Relaxed surfaces of Hf3Si2 (P4/mbm)

Miller indices refer to the conventional cell with roughly a = 7.0 Å, c = 3.7 Å. A slab's termination, or an adsorbate's site, needn't be the most stable one. Unless it was free, the lattice is the bulk crystal's, which may come from another functional.

A (211) slab (48 Hf and 32 Si atoms), relaxed in RPBE:
80
Lattice="10.2354 0 0 -4.8864 15.0398 0 0 0 24.6161" pbc="T T F"
Hf 0.277 0.092 7.753
Si 7.224 6.895 8.309
Si 5.901 10.65 8.332
Si -0.36 14.425 8.286
Si 3.246 3.143 8.364
Hf -0.285 6.504 8.475
Hf 2.364 14.028 8.46
Si 8.37 1.494 8.794
Hf 7.833 4.246 8.755
Hf 4.894 5.43 8.768
Si 0.752 9.045 8.824
Hf 0.304 11.76 8.777
Hf -2.687 12.936 8.754
Hf 0.471 2.968 8.92
Si 2.097 5.192 8.949
Hf 3.126 10.463 8.874
Si 4.753 12.769 8.864
Hf 5.57 1.895 9.185
Hf -2.002 9.425 9.18
Hf 2.607 0.859 9.745
Hf 5.432 8.427 9.896
Hf 2.418 7.381 10.565
Hf 5.091 14.884 10.689
Si 7.212 0.281 10.816
Si 5.994 4.027 10.816
Si -0.364 7.818 10.811
Si -1.586 11.541 10.826
Hf -0.013 13.884 11.048
Hf 0.259 5.076 11.142
Hf 7.562 6.35 11.058
Hf 5.84 11.335 11.136
Hf 2.883 12.577 11.089
Hf 3.198 3.769 11.157
Si 4.752 6.131 11.388
Si 3.54 9.858 11.402
Si -2.794 13.643 11.416
Si 0.867 2.345 11.478
Hf 8.307 2.743 11.495
Hf 0.731 10.269 11.492
Hf 5.381 1.743 12.33
Hf -2.244 9.253 12.286
Hf 2.406 0.727 13.124
Hf 5.066 8.252 13.121
Si 2.27 8.651 13.139
Si 9.832 1.138 13.214
Si 8.62 4.865 13.228
Si 1.045 12.393 13.201
Hf 2.878 5.92 13.474
Hf -0.061 7.226 13.459
Hf 5.603 13.459 13.527
Hf 2.646 14.701 13.48
Hf 5.811 4.646 13.558
Hf -1.736 12.152 13.568
Si 3.501 3.178 13.805
Si 7.379 6.969 13.8
Si 6.16 10.715 13.8
Si -0.164 14.495 13.79
Hf 3.395 11.152 13.927
Hf 0.719 3.615 14.051
Hf 7.94 2.569 14.72
Hf 0.53 10.137 14.871
Hf 5.139 1.571 15.436
Hf -2.433 9.101 15.431
Hf 0.011 0.533 15.742
Si 1.04 5.804 15.667
Hf 2.667 8.028 15.696
Si 2.385 1.951 15.792
Hf -1.756 5.566 15.848
Si 5.003 9.502 15.822
Si 3.733 13.266 15.752
Hf -2.053 14.275 15.839
Hf 5.539 6.75 15.861
Hf 0.937 13.1 15.862
Hf 3.422 4.492 16.141
Hf 6.122 12.008 16.156
Si 7.471 0.346 16.284
Si 6.148 4.101 16.308
Si -0.109 7.853 16.252
Si -1.39 11.61 16.331
Hf 2.86 10.904 16.863

A (211) slab with H added as an adsorbate (1 H, 48 Hf and 32 Si atoms), relaxed in RPBE with the first 41 atoms held:
81
Lattice="10.2354 0 0 -4.8864 15.0398 0 0 0 24.6161" pbc="T T F"
Hf 0.277 0.092 6.503
Si -0.36 14.425 7.036
Si 3.246 3.143 7.114
Si 7.224 6.895 7.059
Si 5.901 10.65 7.082
Hf -0.285 6.504 7.225
Hf 2.364 14.028 7.21
Si 8.37 1.494 7.544
Hf 7.833 4.246 7.505
Hf 4.894 5.43 7.518
Hf 0.304 11.76 7.527
Hf -2.687 12.936 7.504
Si 0.752 9.045 7.574
Hf 3.126 10.463 7.624
Si 4.753 12.769 7.614
Hf 0.471 2.968 7.67
Si 2.097 5.192 7.699
Hf 5.57 1.895 7.935
Hf -2.002 9.425 7.93
Hf 2.607 0.859 8.495
Hf 5.432 8.427 8.646
Hf 2.418 7.381 9.315
Hf 5.091 14.884 9.439
Si 7.212 0.281 9.566
Si 5.994 4.027 9.566
Si -0.364 7.818 9.561
Si -1.586 11.541 9.576
Hf 7.562 6.35 9.808
Hf 2.883 12.577 9.839
Hf -0.013 13.884 9.798
Hf 3.198 3.769 9.907
Hf 0.259 5.076 9.892
Hf 5.84 11.335 9.886
Si 4.752 6.131 10.138
Si 0.867 2.345 10.228
Hf 8.307 2.743 10.245
Si 3.54 9.858 10.152
Hf 0.731 10.269 10.242
Si -2.794 13.643 10.166
Hf -2.244 9.253 11.036
Hf 5.381 1.743 11.08
Hf 2.41 0.726 11.868
Hf 5.066 8.254 11.873
Si 2.272 8.648 11.886
Si 1.048 12.395 11.946
Si 9.839 1.138 11.975
Si 8.623 4.863 11.98
Hf 2.883 5.921 12.229
Hf -0.057 7.225 12.209
Hf 2.656 14.704 12.229
Hf 5.815 4.648 12.308
Hf -1.735 12.154 12.319
Hf 5.595 13.455 12.263
Si -0.155 14.498 12.534
Si 3.504 3.178 12.556
Si 7.384 6.975 12.555
Si 6.162 10.719 12.557
Hf 3.395 11.146 12.674
Hf 0.72 3.608 12.816
Hf 7.941 2.57 13.472
Hf 0.528 10.136 13.612
Hf 5.143 1.567 14.189
Hf -2.438 9.118 14.191
Si 1.044 5.807 14.424
Hf 2.675 8.034 14.445
Hf 0.023 0.472 14.501
Si 2.39 1.955 14.519
Si 3.717 13.255 14.472
Hf -1.757 5.565 14.6
Hf 5.542 6.749 14.614
Si 5.013 9.507 14.592
Hf 0.936 13.104 14.605
Hf -2.059 14.265 14.573
Hf 3.423 4.49 14.896
Hf 6.119 12.053 14.917
Si 7.476 0.344 15.038
Si -0.108 7.854 15.001
Si 6.148 4.097 15.061
Si -1.378 11.609 15.08
Hf 2.843 10.896 15.608
H -3.748 14.029 15.735

A (211) slab with H added as an adsorbate (1 H, 48 Hf and 32 Si atoms), relaxed in RPBE with the first 41 atoms held:
81
Lattice="10.2354 0 0 -4.8864 15.0398 0 0 0 24.6161" pbc="T T F"
Hf 0.277 0.092 6.503
Si -0.36 14.425 7.036
Si 3.246 3.143 7.114
Si 7.224 6.895 7.059
Si 5.901 10.65 7.082
Hf -0.285 6.504 7.225
Hf 2.364 14.028 7.21
Si 8.37 1.494 7.544
Hf 7.833 4.246 7.505
Hf 4.894 5.43 7.518
Hf 0.304 11.76 7.527
Hf -2.687 12.936 7.504
Si 0.752 9.045 7.574
Hf 3.126 10.463 7.624
Si 4.753 12.769 7.614
Hf 0.471 2.968 7.67
Si 2.097 5.192 7.699
Hf 5.57 1.895 7.935
Hf -2.002 9.425 7.93
Hf 2.607 0.859 8.495
Hf 5.432 8.427 8.646
Hf 2.418 7.381 9.315
Hf 5.091 14.884 9.439
Si 7.212 0.281 9.566
Si 5.994 4.027 9.566
Si -0.364 7.818 9.561
Si -1.586 11.541 9.576
Hf 7.562 6.35 9.808
Hf 2.883 12.577 9.839
Hf -0.013 13.884 9.798
Hf 3.198 3.769 9.907
Hf 0.259 5.076 9.892
Hf 5.84 11.335 9.886
Si 4.752 6.131 10.138
Si 0.867 2.345 10.228
Hf 8.307 2.743 10.245
Si 3.54 9.858 10.152
Hf 0.731 10.269 10.242
Si -2.794 13.643 10.166
Hf -2.244 9.253 11.036
Hf 5.381 1.743 11.08
Hf 2.404 0.726 11.874
Hf 5.062 8.249 11.876
Si 2.268 8.65 11.891
Si 9.832 1.137 11.96
Si 8.623 4.863 11.977
Si 1.039 12.398 11.967
Hf 2.882 5.917 12.23
Hf -0.061 7.222 12.207
Hf 2.639 14.707 12.229
Hf 5.813 4.643 12.306
Hf -1.743 12.153 12.312
Hf 5.602 13.46 12.276
Si 7.379 6.965 12.546
Si 6.157 10.71 12.546
Si -0.169 14.494 12.546
Si 3.504 3.175 12.554
Hf 3.39 11.153 12.681
Hf 0.724 3.611 12.801
Hf 7.942 2.57 13.465
Hf 0.517 10.122 13.591
Hf 5.146 1.561 14.185
Hf -2.439 9.093 14.18
Si 1.042 5.798 14.421
Hf 2.658 8.024 14.447
Hf 0.018 0.555 14.489
Si 2.394 1.944 14.549
Si 3.759 13.299 14.463
Hf -1.755 5.564 14.597
Hf 5.535 6.745 14.611
Si 5.01 9.487 14.586
Hf -2.049 14.267 14.591
Hf 0.952 13.072 14.696
Hf 3.42 4.479 14.894
Hf 6.116 11.99 14.907
Si 7.485 0.359 15.031
Si -0.105 7.853 14.999
Si 6.149 4.098 15.054
Si -1.413 11.588 15.056
Hf 2.891 10.994 15.635
H 1.633 12.315 16.427

A (211) slab with N added as an adsorbate (48 Hf, 1 N and 32 Si atoms), relaxed in RPBE with the first 41 atoms held:
81
Lattice="10.2354 0 0 -4.8864 15.0398 0 0 0 24.6161" pbc="T T F"
Hf 0.277 0.092 6.503
Si -0.36 14.425 7.036
Si 3.246 3.143 7.114
Si 7.224 6.895 7.059
Si 5.901 10.65 7.082
Hf -0.285 6.504 7.225
Hf 2.364 14.028 7.21
Si 8.37 1.494 7.544
Hf 7.833 4.246 7.505
Hf 4.894 5.43 7.518
Hf 0.304 11.76 7.527
Hf -2.687 12.936 7.504
Si 0.752 9.045 7.574
Hf 3.126 10.463 7.624
Si 4.753 12.769 7.614
Hf 0.471 2.968 7.67
Si 2.097 5.192 7.699
Hf 5.57 1.895 7.935
Hf -2.002 9.425 7.93
Hf 2.607 0.859 8.495
Hf 5.432 8.427 8.646
Hf 2.418 7.381 9.315
Hf 5.091 14.884 9.439
Si 7.212 0.281 9.566
Si 5.994 4.027 9.566
Si -0.364 7.818 9.561
Si -1.586 11.541 9.576
Hf 7.562 6.35 9.808
Hf 2.883 12.577 9.839
Hf -0.013 13.884 9.798
Hf 3.198 3.769 9.907
Hf 0.259 5.076 9.892
Hf 5.84 11.335 9.886
Si 4.752 6.131 10.138
Si 0.867 2.345 10.228
Hf 8.307 2.743 10.245
Si 3.54 9.858 10.152
Hf 0.731 10.269 10.242
Si -2.794 13.643 10.166
Hf -2.244 9.253 11.036
Hf 5.381 1.743 11.08
Hf 2.409 0.71 11.892
Hf 5.078 8.259 11.875
Si 2.274 8.638 11.877
Si 1.045 12.393 11.939
Si 9.862 1.132 12.025
Si 8.626 4.866 11.973
Hf 2.887 5.923 12.218
Hf -0.057 7.222 12.203
Hf 5.543 13.441 12.205
Hf 2.646 14.718 12.204
Hf 5.821 4.651 12.315
Hf -1.74 12.171 12.325
Si -0.136 14.507 12.549
Si 3.508 3.188 12.55
Si 7.388 6.98 12.554
Si 6.167 10.743 12.577
Hf 3.386 11.12 12.649
Hf 0.726 3.631 12.794
Hf 7.964 2.577 13.484
Hf 0.531 10.124 13.586
Hf 5.18 1.612 14.184
Hf -2.422 9.115 14.185
Si 3.684 13.232 14.349
Si 1.058 5.811 14.417
Hf 2.688 8.041 14.438
Si 2.422 2.026 14.455
Hf -1.742 5.572 14.594
Hf 5.566 6.771 14.626
Si 5.018 9.538 14.575
Hf 0.983 13.085 14.602
Hf 0.074 0.384 14.657
Hf -1.92 14.322 14.747
Hf 3.452 4.529 14.895
Si 7.494 0.344 15.025
Si -0.097 7.858 14.994
Hf 6.125 12.174 15.001
Si 6.174 4.114 15.07
Si -1.321 11.597 15.052
Hf 2.85 10.888 15.603
N -3.702 14.074 15.715

A (211) slab with N added as an adsorbate (48 Hf, 1 N and 32 Si atoms), relaxed in RPBE with the first 41 atoms held:
81
Lattice="10.2354 0 0 -4.8864 15.0398 0 0 0 24.6161" pbc="T T F"
Hf 0.277 0.092 6.503
Si -0.36 14.425 7.036
Si 3.246 3.143 7.114
Si 7.224 6.895 7.059
Si 5.901 10.65 7.082
Hf -0.285 6.504 7.225
Hf 2.364 14.028 7.21
Si 8.37 1.494 7.544
Hf 7.833 4.246 7.505
Hf 4.894 5.43 7.518
Hf 0.304 11.76 7.527
Hf -2.687 12.936 7.504
Si 0.752 9.045 7.574
Hf 3.126 10.463 7.624
Si 4.753 12.769 7.614
Hf 0.471 2.968 7.67
Si 2.097 5.192 7.699
Hf 5.57 1.895 7.935
Hf -2.002 9.425 7.93
Hf 2.607 0.859 8.495
Hf 5.432 8.427 8.646
Hf 2.418 7.381 9.315
Hf 5.091 14.884 9.439
Si 7.212 0.281 9.566
Si 5.994 4.027 9.566
Si -0.364 7.818 9.561
Si -1.586 11.541 9.576
Hf 7.562 6.35 9.808
Hf 2.883 12.577 9.839
Hf -0.013 13.884 9.798
Hf 3.198 3.769 9.907
Hf 0.259 5.076 9.892
Hf 5.84 11.335 9.886
Si 4.752 6.131 10.138
Si 0.867 2.345 10.228
Hf 8.307 2.743 10.245
Si 3.54 9.858 10.152
Hf 0.731 10.269 10.242
Si -2.794 13.643 10.166
Hf -2.244 9.253 11.036
Hf 5.381 1.743 11.08
Hf 2.442 0.743 11.839
Hf 5.065 8.251 11.867
Si 2.268 8.647 11.886
Si 9.848 1.127 11.962
Si 8.612 4.871 11.964
Si 1.066 12.387 11.953
Hf 2.871 5.919 12.212
Hf -0.061 7.222 12.207
Hf 5.801 4.652 12.305
Hf -1.704 12.133 12.314
Hf 2.68 14.688 12.254
Hf 5.65 13.485 12.401
Si 7.373 6.968 12.546
Si -0.128 14.497 12.524
Si 3.495 3.19 12.551
Si 6.169 10.722 12.553
Hf 3.42 11.161 12.684
Hf 0.706 3.628 12.782
Hf 7.883 2.584 13.408
Hf 0.517 10.118 13.616
Hf 5.126 1.573 14.192
Hf -2.443 9.076 14.183
Si 1.027 5.791 14.417
Hf 2.641 7.996 14.435
Hf -0.066 0.743 14.54
Si 2.394 1.972 14.512
Si 3.596 13.209 14.533
Hf -2.08 14.271 14.521
Hf -1.762 5.546 14.588
Hf 5.537 6.733 14.611
Si 4.956 9.428 14.565
Hf 0.9 13.087 14.624
N -4.135 13.924 14.719
Hf 3.421 4.506 14.889
Si -0.124 7.839 15.002
Hf 6.089 11.87 14.987
Si 7.451 0.365 15.054
Si 6.134 4.086 15.056
Si -1.409 11.593 15.093
Hf 2.835 10.873 15.618

A (201) slab (24 Hf and 16 Si atoms), relaxed in RPBE:
40
Lattice="7.0721 0 0 0 10.2354 0 0 0 23.936" pbc="T T F"
Si 4.462 3.27 7.445
Si 6.146 8.388 7.445
Hf 4.848 0.479 7.89
Hf 5.76 5.596 7.89
Hf 7.036 2.762 8.23
Hf 3.572 7.88 8.23
Si 2.637 2.078 8.59
Hf 2.355 4.855 8.599
Si 0.899 7.196 8.59
Hf 1.181 9.973 8.599
Si 6.208 0.885 10.104
Si 4.4 6.003 10.104
Hf 4.718 3.176 10.305
Hf 5.891 8.294 10.305
Hf 3.527 0.209 10.649
Hf 0.009 5.327 10.649
Hf 1.274 2.433 11.056
Hf 2.262 7.551 11.056
Si 2.661 4.768 11.349
Si 0.875 9.886 11.349
Si 6.197 3.487 12.587
Si 4.411 8.604 12.587
Hf 5.798 0.704 12.88
Hf 4.81 5.822 12.88
Hf 3.545 2.928 13.287
Hf 7.063 8.045 13.287
Hf 1.182 5.079 13.631
Hf 2.354 10.197 13.631
Si 0.864 2.252 13.832
Si 2.672 7.37 13.832
Si 4.435 1.059 15.346
Hf 5.891 3.4 15.337
Si 6.173 6.177 15.346
Hf 4.717 8.517 15.337
Hf 0.036 0.375 15.706
Hf 3.5 5.492 15.706
Hf 2.224 2.658 16.046
Hf 1.312 7.776 16.046
Si 0.926 4.984 16.491
Si 2.61 10.102 16.491

A (201) slab with H added as an adsorbate (1 H, 24 Hf and 16 Si atoms), relaxed in RPBE with the first 20 atoms held:
41
Lattice="7.0721 0 0 0 10.2354 0 0 0 23.936" pbc="T T F"
Si 4.462 3.27 6.195
Si 6.146 8.388 6.195
Hf 4.848 0.479 6.64
Hf 5.76 5.596 6.64
Hf 7.036 2.762 6.98
Hf 3.572 7.88 6.98
Si 2.637 2.078 7.34
Hf 2.355 4.855 7.349
Si 0.899 7.196 7.34
Hf 1.181 9.973 7.349
Si 6.208 0.885 8.854
Si 4.4 6.003 8.854
Hf 4.718 3.176 9.055
Hf 5.891 8.294 9.055
Hf 3.527 0.209 9.399
Hf 0.009 5.327 9.399
Hf 1.274 2.433 9.806
Hf 2.262 7.551 9.806
Si 2.661 4.768 10.099
Si 0.875 9.886 10.099
Si 6.199 3.489 11.334
Si 4.412 8.605 11.352
Hf 5.797 0.705 11.633
Hf 4.801 5.82 11.625
Hf 3.546 2.929 12.036
Hf 7.061 8.029 12.007
Hf 1.187 5.088 12.378
Hf 2.352 10.194 12.382
Si 0.869 2.261 12.578
Si 2.667 7.378 12.601
Si 6.175 6.165 14.038
Si 4.423 1.074 14.088
Hf 5.894 3.409 14.084
Hf 4.758 8.521 14.144
Hf 0.017 0.374 14.443
Hf 3.503 5.507 14.475
Hf 2.219 2.673 14.798
Hf 1.23 7.813 14.782
Si 0.933 4.999 15.243
Si 2.598 10.114 15.234
H 6.497 8.927 15.447

A (201) slab with N added as an adsorbate (24 Hf, 1 N and 16 Si atoms), relaxed in RPBE with the first 20 atoms held:
41
Lattice="7.0721 0 0 0 10.2354 0 0 0 23.936" pbc="T T F"
Si 4.462 3.27 6.195
Si 6.146 8.388 6.195
Hf 4.848 0.479 6.64
Hf 5.76 5.596 6.64
Hf 7.036 2.762 6.98
Hf 3.572 7.88 6.98
Si 2.637 2.078 7.34
Hf 2.355 4.855 7.349
Si 0.899 7.196 7.34
Hf 1.181 9.973 7.349
Si 6.208 0.885 8.854
Si 4.4 6.003 8.854
Hf 4.718 3.176 9.055
Hf 5.891 8.294 9.055
Hf 3.527 0.209 9.399
Hf 0.009 5.327 9.399
Hf 1.274 2.433 9.806
Hf 2.262 7.551 9.806
Si 2.661 4.768 10.099
Si 0.875 9.886 10.099
Si 6.187 3.494 11.349
Si 4.402 8.621 11.329
Hf 5.788 0.725 11.625
Hf 4.817 5.85 11.609
Hf 7.055 8.046 12.032
Hf 3.552 2.953 12.131
Hf 1.159 5.115 12.357
Hf 2.362 10.209 12.394
Si 0.903 2.252 12.576
Si 2.65 7.399 12.56
Si 4.466 0.903 14.062
Hf 5.959 3.371 14.111
Si 6.166 6.169 14.097
Hf 4.705 8.475 14.09
Hf 7.063 0.312 14.421
N 3.892 3.435 14.427
Hf 3.483 5.476 14.395
Hf 1.3 7.767 14.793
Hf 2.104 2.583 14.898
Si 0.919 5.008 15.264
Si 2.567 10.088 15.283

A (201) slab with N added as an adsorbate (24 Hf, 1 N and 16 Si atoms), relaxed in RPBE with the first 20 atoms held:
41
Lattice="7.0721 0 0 0 10.2354 0 0 0 23.936" pbc="T T F"
Si 4.462 3.27 6.195
Si 6.146 8.388 6.195
Hf 4.848 0.479 6.64
Hf 5.76 5.596 6.64
Hf 7.036 2.762 6.98
Hf 3.572 7.88 6.98
Si 2.637 2.078 7.34
Hf 2.355 4.855 7.349
Si 0.899 7.196 7.34
Hf 1.181 9.973 7.349
Si 6.208 0.885 8.854
Si 4.4 6.003 8.854
Hf 4.718 3.176 9.055
Hf 5.891 8.294 9.055
Hf 3.527 0.209 9.399
Hf 0.009 5.327 9.399
Hf 1.274 2.433 9.806
Hf 2.262 7.551 9.806
Si 2.661 4.768 10.099
Si 0.875 9.886 10.099
Si 4.404 8.611 11.332
Si 6.197 3.495 11.374
Hf 5.83 0.701 11.604
Hf 4.779 5.813 11.642
Hf 3.537 2.869 11.956
Hf 7.059 8.039 11.997
Hf 1.204 5.091 12.377
Hf 2.327 10.209 12.367
Si 2.658 7.421 12.604
Si 0.886 2.292 12.657
Si 4.428 1.013 13.938
Si 6.19 6.25 13.998
Hf 4.746 8.574 14.085
Hf 5.735 3.44 14.228
Hf 0.025 0.412 14.485
Hf 3.491 5.639 14.622
Hf 1.238 7.85 14.813
Hf 2.434 2.736 14.914
Si 0.854 5.053 15.199
Si 2.591 10.145 15.245
N 4.066 3.857 15.415

A (211) slab (36 Hf and 24 Si atoms), relaxed in RPBE:
60
Lattice="10.2354 0 0 -4.8864 15.0398 0 0 0 22.2121" pbc="T T F"
Hf 0.209 0.054 7.743
Si 3.236 3.131 8.336
Si 7.201 6.871 8.312
Si 5.895 10.635 8.335
Si -0.355 14.406 8.281
Hf -0.319 6.502 8.468
Hf 2.353 14.025 8.483
Hf 4.881 5.38 8.739
Hf -2.688 12.904 8.72
Si 8.341 1.497 8.824
Hf 7.826 4.233 8.81
Si 0.727 9.036 8.811
Hf 3.109 10.46 8.824
Hf 0.283 11.745 8.777
Hf 0.453 2.94 8.878
Si 2.074 5.181 8.923
Si 4.747 12.743 8.907
Hf 5.547 1.879 9.203
Hf -2.028 9.403 9.21
Hf 2.567 0.832 9.676
Hf 5.372 8.391 9.8
Hf 2.398 7.386 10.54
Hf 5.059 14.889 10.7
Si 7.163 0.293 10.847
Si -0.384 7.832 10.8
Si -1.599 11.53 10.841
Si 5.978 4.001 10.858
Hf 3.166 3.756 11.131
Hf 0.231 5.063 11.106
Hf 7.532 6.371 11.081
Hf 2.906 12.583 11.106
Hf -0.022 13.859 11.061
Hf 5.834 11.307 11.151
Si 0.846 2.294 11.412
Si 4.72 6.125 11.354
Si 3.535 9.833 11.365
Si -2.825 13.637 11.371
Hf 0.752 10.278 11.512
Hf 8.3 2.741 11.672
Hf 5.326 1.735 12.412
Hf -2.104 9.295 12.536
Hf 2.491 0.723 13.002
Hf 5.151 8.247 13.009
Si 8.624 4.945 13.289
Hf 0.01 7.187 13.334
Si 1.065 12.424 13.305
Si -0.265 1.09 13.401
Hf 2.872 5.894 13.402
Si 2.357 8.63 13.388
Hf 5.529 13.422 13.435
Hf 2.703 14.707 13.388
Hf 5.817 4.747 13.473
Hf -1.736 12.262 13.492
Hf 0.782 3.624 13.744
Hf 3.459 11.142 13.729
Si 3.497 3.256 13.9
Si 7.462 6.995 13.876
Si 6.166 10.761 13.932
Si -0.084 14.532 13.877
Hf 0.254 10.073 14.469

A (211) slab with H added as an adsorbate (1 H, 36 Hf and 24 Si atoms), relaxed in RPBE with the first 33 atoms held:
61
Lattice="10.2354 0 0 -4.8864 15.0398 0 0 0 22.2121" pbc="T T F"
Hf 0.209 0.054 6.493
Si -0.355 14.406 7.031
Si 3.236 3.131 7.086
Si 7.201 6.871 7.062
Si 5.895 10.635 7.085
Hf -0.319 6.502 7.218
Hf 2.353 14.025 7.233
Hf 4.881 5.38 7.489
Hf 0.283 11.745 7.527
Hf -2.688 12.904 7.47
Si 8.341 1.497 7.574
Hf 0.453 2.94 7.628
Hf 7.826 4.233 7.56
Si 0.727 9.036 7.561
Hf 3.109 10.46 7.574
Si 2.074 5.181 7.673
Si 4.747 12.743 7.657
Hf 5.547 1.879 7.953
Hf -2.028 9.403 7.96
Hf 2.567 0.832 8.426
Hf 5.372 8.391 8.55
Hf 2.398 7.386 9.29
Hf 5.059 14.889 9.45
Si 7.163 0.293 9.597
Si 5.978 4.001 9.608
Si -0.384 7.832 9.55
Si -1.599 11.53 9.591
Hf 7.532 6.371 9.831
Hf -0.022 13.859 9.811
Hf 3.166 3.756 9.881
Hf 0.231 5.063 9.856
Hf 5.834 11.307 9.901
Hf 2.906 12.583 9.856
Si 4.72 6.129 10.106
Si 3.533 9.838 10.124
Si -2.82 13.64 10.115
Si 0.845 2.294 10.162
Hf 0.75 10.274 10.258
Hf 8.296 2.732 10.436
Hf 5.314 1.739 11.162
Hf -2.107 9.294 11.281
Hf 2.492 0.722 11.753
Hf 5.146 8.259 11.77
Si 8.623 4.947 12.042
Si 1.042 12.413 12.026
Si -0.266 1.092 12.129
Hf 0.018 7.189 12.083
Hf 2.707 14.65 12.137
Hf 5.812 4.752 12.224
Hf 2.869 5.894 12.155
Si 2.365 8.637 12.15
Hf -1.743 12.265 12.238
Hf 5.513 13.41 12.164
Hf 0.775 3.626 12.498
Hf 3.45 11.185 12.495
Si 7.46 6.997 12.626
Si -0.084 14.531 12.631
Si 3.494 3.259 12.655
Si 6.17 10.754 12.68
Hf 0.243 10.067 13.218
H 3.822 13.157 13.327

A (211) slab with H added as an adsorbate (1 H, 36 Hf and 24 Si atoms), relaxed in RPBE with the first 33 atoms held:
61
Lattice="10.2354 0 0 -4.8864 15.0398 0 0 0 22.2121" pbc="T T F"
Hf 0.209 0.054 6.493
Si -0.355 14.406 7.031
Si 3.236 3.131 7.086
Si 7.201 6.871 7.062
Si 5.895 10.635 7.085
Hf -0.319 6.502 7.218
Hf 2.353 14.025 7.233
Hf 4.881 5.38 7.489
Hf 0.283 11.745 7.527
Hf -2.688 12.904 7.47
Si 8.341 1.497 7.574
Hf 0.453 2.94 7.628
Hf 7.826 4.233 7.56
Si 0.727 9.036 7.561
Hf 3.109 10.46 7.574
Si 2.074 5.181 7.673
Si 4.747 12.743 7.657
Hf 5.547 1.879 7.953
Hf -2.028 9.403 7.96
Hf 2.567 0.832 8.426
Hf 5.372 8.391 8.55
Hf 2.398 7.386 9.29
Hf 5.059 14.889 9.45
Si 7.163 0.293 9.597
Si 5.978 4.001 9.608
Si -0.384 7.832 9.55
Si -1.599 11.53 9.591
Hf 7.532 6.371 9.831
Hf -0.022 13.859 9.811
Hf 3.166 3.756 9.881
Hf 0.231 5.063 9.856
Hf 5.834 11.307 9.901
Hf 2.906 12.583 9.856
Si 4.718 6.124 10.103
Si 3.532 9.832 10.116
Si -2.822 13.648 10.076
Si 0.855 2.286 10.166
Hf 0.75 10.277 10.265
Hf 8.304 2.744 10.406
Hf 5.325 1.738 11.154
Hf -2.11 9.302 11.29
Hf 2.461 0.659 11.829
Hf 5.148 8.241 11.757
Si 8.619 4.941 12.04
Si -0.292 1.095 12.136
Hf 0.004 7.18 12.083
Si 2.346 8.624 12.132
Si 1.058 12.417 12.058
Hf 2.688 14.705 12.132
Hf 5.809 4.745 12.223
Hf 2.866 5.886 12.154
Hf -1.755 12.322 12.237
Hf 5.501 13.415 12.158
Hf 0.78 3.619 12.492
Hf 3.443 11.131 12.485
Si 3.49 3.233 12.641
Si 7.458 6.994 12.625
Si -0.04 14.535 12.613
Si 6.155 10.76 12.675
H -2.937 13.927 12.975
Hf 0.233 10.066 13.217

A (211) slab with H added as an adsorbate (1 H, 36 Hf and 24 Si atoms), relaxed in RPBE with the first 33 atoms held:
61
Lattice="10.2354 0 0 -4.8864 15.0398 0 0 0 22.2121" pbc="T T F"
Hf 0.209 0.054 6.493
Si -0.355 14.406 7.031
Si 3.236 3.131 7.086
Si 7.201 6.871 7.062
Si 5.895 10.635 7.085
Hf -0.319 6.502 7.218
Hf 2.353 14.025 7.233
Hf 4.881 5.38 7.489
Hf 0.283 11.745 7.527
Hf -2.688 12.904 7.47
Si 8.341 1.497 7.574
Hf 0.453 2.94 7.628
Hf 7.826 4.233 7.56
Si 0.727 9.036 7.561
Hf 3.109 10.46 7.574
Si 2.074 5.181 7.673
Si 4.747 12.743 7.657
Hf 5.547 1.879 7.953
Hf -2.028 9.403 7.96
Hf 2.567 0.832 8.426
Hf 5.372 8.391 8.55
Hf 2.398 7.386 9.29
Hf 5.059 14.889 9.45
Si 7.163 0.293 9.597
Si 5.978 4.001 9.608
Si -0.384 7.832 9.55
Si -1.599 11.53 9.591
Hf 7.532 6.371 9.831
Hf -0.022 13.859 9.811
Hf 3.166 3.756 9.881
Hf 0.231 5.063 9.856
Hf 5.834 11.307 9.901
Hf 2.906 12.583 9.856
Si 4.719 6.123 10.101
Si 3.531 9.83 10.114
Si -2.825 13.636 10.126
Si 0.849 2.293 10.162
Hf 0.748 10.276 10.265
Hf 8.304 2.739 10.418
Hf 5.327 1.736 11.156
Hf -2.122 9.278 11.247
Hf 2.498 0.713 11.749
Hf 5.142 8.238 11.76
Si 8.622 4.941 12.04
Si 1.087 12.451 12.024
Hf 0.002 7.179 12.087
Hf 2.709 14.723 12.137
Si -0.257 1.085 12.156
Hf 5.815 4.747 12.224
Hf 2.863 5.893 12.152
Si 2.356 8.618 12.153
Hf 5.532 13.415 12.183
Hf -1.712 12.235 12.328
Hf 0.778 3.617 12.495
Hf 3.452 11.125 12.482
Si 3.499 3.255 12.645
Si 7.464 6.998 12.624
Si -0.068 14.546 12.624
Si 6.145 10.741 12.659
Hf 0.245 10.164 13.231
H -1.026 11.46 14.055
